Relaxed crystal structures

Y3Se4 (I4/mmm), relaxed in r2SCAN:
{"group": "I4/mmm", "cell": {"a": 5.737, "c": 11.368}, "sites": [["Y", "2a", 0, 0, 0], ["Y", "4d", 0, 0.5, 0.25], ["Se", "4c", 0, 0.5, 0], ["Se", "4e", 0, 0, 0.2515]]}

Sc3Te4 (I4/mmm), relaxed in r2SCAN:
{"group": "I4/mmm", "cell": {"a": 5.866, "c": 11.54}, "sites": [["Sc", "2a", 0, 0, 0], ["Sc", "4d", 0, 0.5, 0.25], ["Te", "4c", 0, 0.5, 0], ["Te", "4e", 0, 0, 0.2539]]}

Y3Te4 (I4/mmm), relaxed in r2SCAN:
{"group": "I4/mmm", "cell": {"a": 6.155, "c": 12.146}, "sites": [["Y", "2a", 0, 0, 0], ["Y", "4d", 0, 0.5, 0.25], ["Te", "4c", 0, 0.5, 0], ["Te", "4e", 0, 0, 0.255]]}
